Relaxed point defects in Zn2TeSe (R3m)

Each is one defect in a periodic cell, named by the atoms that it adds and removes. Nearby atoms may have rearranged, and its site needn't be the most stable one. Unless it was free, the lattice is the bulk crystal's, which may come from another functional.

Ge in place of one Se atom (GeSe24Te25Zn50, charge -2), relaxed in r2SCAN+rVV10:
100
Lattice="-10.3769 -5.9911 6.7703 0 11.9822 6.7703 -10.3769 5.9911 -6.7703" pbc="T T T"
Zn -10.383 5.984 -6.668
Ge -10.384 5.988 -4.343
Zn -12.336 4.872 -3.65
Zn -8.432 4.872 -3.65
Zn -10.371 8.237 -3.645
Te -18.695 1.188 -1
Te -14.542 1.198 -0.959
Te -10.386 1.222 -0.957
Te -6.22 1.196 -0.96
Te -2.074 1.189 -1.004
Te -16.613 4.782 -0.957
Te -12.494 4.773 -0.95
Te -4.142 4.785 -0.957
Te -14.515 8.372 -0.957
Te -6.244 8.38 -0.952
Te -12.455 11.996 -0.958
Te -8.307 11.996 -0.957
Te -10.384 15.585 -1.009
Te -8.272 4.774 -0.947
Te -10.382 8.431 -0.943
Zn -16.635 0.023 0.029
Zn -12.457 0.02 0.006
Zn -8.309 0.018 0.002
Zn -4.13 0.024 0.034
Zn -18.677 3.555 0.028
Zn -14.531 3.593 0.042
Zn -10.382 3.642 -0.005
Zn -6.229 3.596 0.038
Zn -2.084 3.552 0.031
Zn -16.589 7.177 0.006
Zn -12.415 7.164 -0.004
Zn -8.344 7.167 -0.006
Zn -4.168 7.181 0.005
Zn -14.516 10.771 0.004
Zn -10.38 10.788 0.042
Zn -6.243 10.776 0.005
Zn -12.422 14.391 0.034
Zn -8.343 14.395 0.029
Se -12.442 0.004 2.45
Se -8.323 0.001 2.446
Se -8.304 7.191 2.449
Se -4.162 7.201 2.449
Se -14.538 10.773 2.448
Se -6.224 10.773 2.448
Se -16.573 -0.001 2.459
Se -4.194 -0.001 2.46
Se -18.668 3.619 2.457
Se -14.539 3.591 2.484
Se -10.377 3.597 2.451
Se -6.221 3.59 2.48
Se -2.089 3.619 2.459
Se -16.597 7.2 2.45
Se -12.453 7.192 2.452
Se -10.382 10.798 2.484
Se -12.474 14.356 2.46
Se -8.288 14.359 2.457
Zn -14.536 -1.178 3.176
Zn -10.384 -1.204 3.187
Zn -6.233 -1.182 3.172
Zn -16.633 2.38 3.172
Zn -12.454 2.401 3.181
Zn -8.303 2.399 3.18
Zn -4.124 2.382 3.17
Zn -18.666 5.974 3.176
Zn -14.526 5.991 3.182
Zn -10.378 5.993 3.163
Zn -6.231 5.99 3.178
Zn -2.095 5.972 3.174
Zn -16.611 9.586 3.186
Zn -12.454 9.587 3.181
Zn -8.308 9.586 3.177
Zn -4.151 9.588 3.184
Zn -14.515 13.176 3.169
Zn -10.379 13.218 3.169
Zn -6.253 13.176 3.172
Te -10.384 -1.224 5.811
Te -12.455 2.388 5.814
Te -8.301 2.386 5.814
Te -14.539 5.998 5.814
Te -10.381 5.991 5.804
Te -6.222 5.992 5.812
Te -16.631 9.599 5.81
Te -12.466 9.594 5.815
Te -8.301 9.592 5.812
Te -4.134 9.6 5.809
Zn -10.379 1.167 6.766
Zn -12.461 4.79 6.772
Zn -8.3 4.788 6.769
Zn -14.56 8.405 6.768
Zn -10.383 8.392 6.77
Zn -6.208 8.4 6.766
Se -10.38 1.167 9.196
Se -12.453 4.795 9.203
Se -8.309 4.791 9.201
Se -14.556 8.403 9.199
Se -10.384 8.385 9.202
Se -6.216 8.398 9.197
Zn -10.381 3.555 9.935
Zn -12.489 7.207 9.94
Zn -8.283 7.201 9.941

Ge in place of one Se atom (GeSe24Te25Zn50), loosely relaxed in r2SCAN+rVV10:
100
Lattice="-10.3769 -5.9911 6.7703 0 11.9822 6.7703 -10.3769 5.9911 -6.7703" pbc="T T T"
Ge -10.371 5.974 -4.202
Zn -10.372 8.352 -3.77
Zn -12.429 4.803 -3.739
Zn -8.319 4.806 -3.72
Te -14.526 1.2 -0.956
Te -10.381 1.2 -0.972
Te -6.236 1.2 -0.955
Te -16.594 4.799 -0.959
Te -12.448 4.795 -1.024
Te -8.303 4.79 -1.012
Te -4.159 4.802 -0.959
Te -14.527 8.385 -0.973
Te -10.38 8.374 -1.046
Te -6.237 8.384 -0.967
Te -12.454 11.968 -0.956
Te -8.3 11.973 -0.957
Te -18.621 1.234 -0.905
Te -2.134 1.236 -0.916
Te -10.378 15.515 -0.886
Zn -12.448 0.003 0.005
Zn -8.315 0.003 0.007
Zn -4.2 -0.022 0.05
Zn -14.505 3.604 -0.002
Zn -10.379 3.61 -0.02
Zn -6.242 3.603 0.007
Zn -18.669 3.651 0.045
Zn -2.082 3.652 0.043
Zn -16.597 7.194 0.004
Zn -12.437 7.18 -0.025
Zn -8.329 7.175 -0.015
Zn -4.16 7.198 0.005
Zn -14.535 10.771 0.007
Zn -10.375 10.752 -0.006
Zn -6.222 10.774 0.006
Zn -16.556 -0.023 0.055
Zn -12.5 14.34 0.056
Zn -8.254 14.343 0.057
Se -12.43 0.013 2.446
Se -8.33 0.014 2.448
Se -14.512 3.605 2.438
Se -10.38 3.606 2.428
Se -6.246 3.605 2.446
Se -16.582 7.205 2.446
Se -12.444 7.186 2.423
Se -8.314 7.187 2.43
Se -4.174 7.207 2.447
Se -14.534 10.756 2.448
Se -10.379 10.76 2.434
Se -6.221 10.758 2.447
Se -16.537 -0.003 2.467
Se -4.215 -0.005 2.465
Se -18.648 3.656 2.46
Se -2.102 3.65 2.458
Se -12.494 14.321 2.471
Se -8.265 14.326 2.471
Zn -14.49 -1.188 3.181
Zn -10.38 -1.188 3.189
Zn -6.269 -1.185 3.18
Zn -16.591 2.403 3.174
Zn -12.446 2.411 3.182
Zn -8.315 2.413 3.185
Zn -4.162 2.403 3.16
Zn -18.649 6.02 3.181
Zn -14.511 5.992 3.18
Zn -10.38 5.992 3.174
Zn -6.244 5.994 3.185
Zn -2.109 6.017 3.182
Zn -16.598 9.58 3.188
Zn -12.447 9.57 3.184
Zn -8.308 9.574 3.183
Zn -4.157 9.582 3.19
Zn -14.546 13.138 3.182
Zn -6.218 13.14 3.184
Zn -10.377 13.166 3.163
Te -10.375 -1.182 5.822
Te -12.452 2.404 5.815
Te -8.304 2.403 5.818
Te -14.52 5.989 5.813
Te -10.379 5.993 5.813
Te -6.237 5.988 5.818
Te -16.597 9.583 5.82
Te -12.449 9.582 5.815
Te -8.309 9.582 5.815
Te -4.161 9.579 5.824
Zn -10.379 1.214 6.798
Zn -12.447 4.795 6.791
Zn -8.311 4.794 6.796
Zn -14.52 8.382 6.788
Zn -10.38 8.382 6.793
Zn -6.241 8.38 6.791
Se -10.379 1.22 9.243
Se -12.445 4.798 9.243
Se -8.312 4.798 9.247
Se -14.515 8.38 9.231
Se -10.379 8.382 9.243
Se -6.248 8.38 9.236
Zn -10.379 3.601 9.973
Zn -12.454 7.191 9.956
Zn -8.309 7.188 9.964
Zn -10.379 6.002 13.204

Ge in place of one Se atom (GeSe24Te25Zn50, charge -1, atomic moments summing to 0.6 μB), relaxed in r2SCAN+rVV10:
100
Lattice="-10.3769 -5.9911 6.7703 0 11.9822 6.7703 -10.3769 5.9911 -6.7703" pbc="T T T"
Ge -10.385 5.983 -4.27
Zn -12.397 4.832 -3.706
Zn -8.368 4.83 -3.717
Zn -10.381 8.312 -3.722
Te -14.531 1.199 -0.961
Te -10.38 1.216 -0.966
Te -6.225 1.198 -0.956
Te -16.606 4.792 -0.961
Te -12.473 4.784 -0.998
Te -8.292 4.786 -1.004
Te -4.152 4.794 -0.959
Te -14.516 8.378 -0.967
Te -10.381 8.404 -1.007
Te -6.239 8.381 -0.965
Te -12.454 11.987 -0.956
Te -8.301 11.983 -0.959
Te -18.663 1.207 -0.947
Te -2.088 1.205 -0.942
Te -10.378 15.566 -0.939
Zn -20.748 0.007 0.002
Zn -16.59 0.002 0.04
Zn -12.448 0.011 0.001
Zn -8.31 0.009 -0.001
Zn -4.16 0.001 0.041
Zn -18.671 3.604 0.038
Zn -14.516 3.602 0.011
Zn -10.38 3.638 -0.02
Zn -6.247 3.606 0.01
Zn -2.085 3.602 0.038
Zn -16.593 7.189 0.001
Zn -12.419 7.168 -0.018
Zn -8.338 7.17 -0.021
Zn -4.162 7.191 0.002
Zn -14.526 10.772 -0.001
Zn -10.378 10.764 0.01
Zn -6.23 10.773 0.002
Zn -12.457 14.372 0.044
Zn -8.299 14.367 0.04
Se -12.439 0.006 2.443
Se -8.327 0.005 2.44
Se -10.379 3.602 2.431
Se -16.593 7.2 2.442
Se -12.449 7.19 2.433
Se -8.309 7.189 2.43
Se -4.165 7.203 2.444
Se -14.538 10.766 2.441
Se -6.223 10.769 2.444
Se -16.552 -0.002 2.46
Se -4.21 -0.003 2.462
Se -18.658 3.638 2.458
Se -14.526 3.599 2.453
Se -6.237 3.599 2.451
Se -2.102 3.639 2.459
Se -10.381 10.779 2.452
Se -12.486 14.338 2.464
Se -8.276 14.337 2.462
Zn -14.513 -1.19 3.179
Zn -10.383 -1.196 3.187
Zn -6.255 -1.19 3.172
Zn -16.61 2.393 3.166
Zn -12.45 2.405 3.172
Zn -8.31 2.404 3.168
Zn -4.151 2.393 3.164
Zn -18.664 6 3.176
Zn -14.52 5.992 3.173
Zn -10.378 5.992 3.157
Zn -6.237 5.993 3.167
Zn -2.096 5.999 3.181
Zn -16.603 9.582 3.187
Zn -12.452 9.58 3.173
Zn -8.308 9.58 3.169
Zn -4.157 9.584 3.184
Zn -14.535 13.158 3.171
Zn -10.383 13.189 3.167
Zn -6.229 13.162 3.181
Te -10.379 -1.204 5.817
Te -12.453 2.396 5.807
Te -8.302 2.397 5.806
Te -14.529 5.992 5.808
Te -10.38 5.991 5.801
Te -6.229 5.99 5.806
Te -16.612 9.59 5.817
Te -12.454 9.588 5.809
Te -8.306 9.587 5.806
Te -4.146 9.589 5.813
Zn -10.377 1.196 6.778
Zn -12.453 4.792 6.778
Zn -8.304 4.793 6.777
Zn -14.532 8.39 6.778
Zn -10.379 8.386 6.777
Zn -6.226 8.389 6.773
Se -10.38 1.201 9.218
Se -12.452 4.794 9.221
Se -8.307 4.793 9.221
Se -14.527 8.386 9.218
Se -10.38 8.385 9.22
Se -6.235 8.386 9.214
Zn -10.38 3.588 9.965
Zn -12.461 7.192 9.963
Zn -8.301 7.191 9.96

Ge in place of one Se atom (GeSe24Te25Zn50, charge +1, atomic moments summing to 0.7 μB), relaxed in r2SCAN+rVV10:
100
Lattice="-10.3769 -5.9911 6.7703 0 11.9822 6.7703 -10.3769 5.9911 -6.7703" pbc="T T T"
Ge -10.379 5.999 -4.179
Zn -10.39 8.385 -3.764
Zn -12.441 4.732 -3.67
Zn -8.327 4.735 -3.686
Te -14.525 1.197 -0.961
Te -10.377 1.208 -0.963
Te -6.229 1.199 -0.961
Te -16.592 4.809 -0.962
Te -12.446 4.8 -1.007
Te -8.311 4.798 -1.014
Te -4.163 4.809 -0.964
Te -14.523 8.388 -0.972
Te -10.38 8.379 -1.047
Te -6.235 8.385 -0.974
Te -12.455 11.976 -0.966
Te -8.301 11.974 -0.962
Te -18.626 1.238 -0.908
Te -2.127 1.238 -0.908
Te -10.375 15.53 -0.882
Zn -12.443 -0.003 0.014
Zn -8.31 -0.003 0.012
Zn -18.673 3.646 0.045
Zn -14.534 3.581 0.01
Zn -10.378 3.606 0.006
Zn -6.225 3.585 0.007
Zn -2.082 3.648 0.042
Zn -16.597 7.204 0.011
Zn -12.436 7.192 -0.009
Zn -8.323 7.189 -0.015
Zn -4.158 7.204 0.009
Zn -10.38 10.771 -0.008
Zn -6.222 10.776 0.003
Zn -12.495 14.345 0.047
Zn -8.257 14.346 0.045
Zn -16.565 -0.03 0.05
Zn -4.192 -0.027 0.054
Se -8.308 0.006 2.45
Se -14.517 3.598 2.439
Se -10.381 3.6 2.44
Se -6.247 3.603 2.439
Se -16.586 7.206 2.446
Se -12.448 7.182 2.428
Se -8.312 7.184 2.425
Se -4.168 7.208 2.445
Se -14.533 10.762 2.443
Se -10.378 10.752 2.43
Se -6.22 10.765 2.444
Se -16.585 -0.01 2.465
Se -12.444 0.006 2.45
Se -4.169 -0.007 2.469
Se -18.656 3.655 2.457
Se -2.106 3.663 2.457
Se -12.482 14.31 2.468
Se -8.268 14.309 2.467
Zn -14.51 -1.196 3.18
Zn -10.376 -1.188 3.187
Zn -6.246 -1.199 3.182
Zn -16.604 2.401 3.171
Zn -12.448 2.403 3.184
Zn -8.312 2.404 3.186
Zn -4.165 2.411 3.169
Zn -18.653 6.027 3.181
Zn -14.519 5.993 3.181
Zn -10.378 5.993 3.183
Zn -6.239 5.998 3.181
Zn -2.089 6.043 3.172
Zn -16.596 9.583 3.187
Zn -12.451 9.572 3.179
Zn -8.303 9.573 3.179
Zn -4.157 9.585 3.188
Zn -14.558 13.136 3.173
Zn -10.375 13.139 3.172
Zn -6.185 13.144 3.172
Te -10.377 -1.178 5.817
Te -12.451 2.403 5.816
Te -8.304 2.403 5.817
Te -14.519 5.987 5.812
Te -10.376 5.993 5.817
Te -6.235 5.99 5.813
Te -16.595 9.581 5.818
Te -12.446 9.587 5.81
Te -8.307 9.586 5.811
Te -4.157 9.584 5.822
Zn -10.377 1.217 6.803
Zn -12.446 4.796 6.798
Zn -8.306 4.796 6.799
Zn -4.155 4.788 6.773
Zn -14.514 8.38 6.783
Zn -10.377 8.385 6.791
Zn -6.239 8.382 6.786
Se -10.37 1.233 9.243
Se -12.445 4.802 9.25
Se -14.503 8.385 9.228
Se -10.374 8.39 9.242
Se -6.242 8.383 9.232
Se -8.305 4.804 9.25
Zn -10.374 3.615 9.97
Zn -12.44 7.191 9.955
Zn -8.309 7.192 9.955
Zn -10.377 6.005 13.28
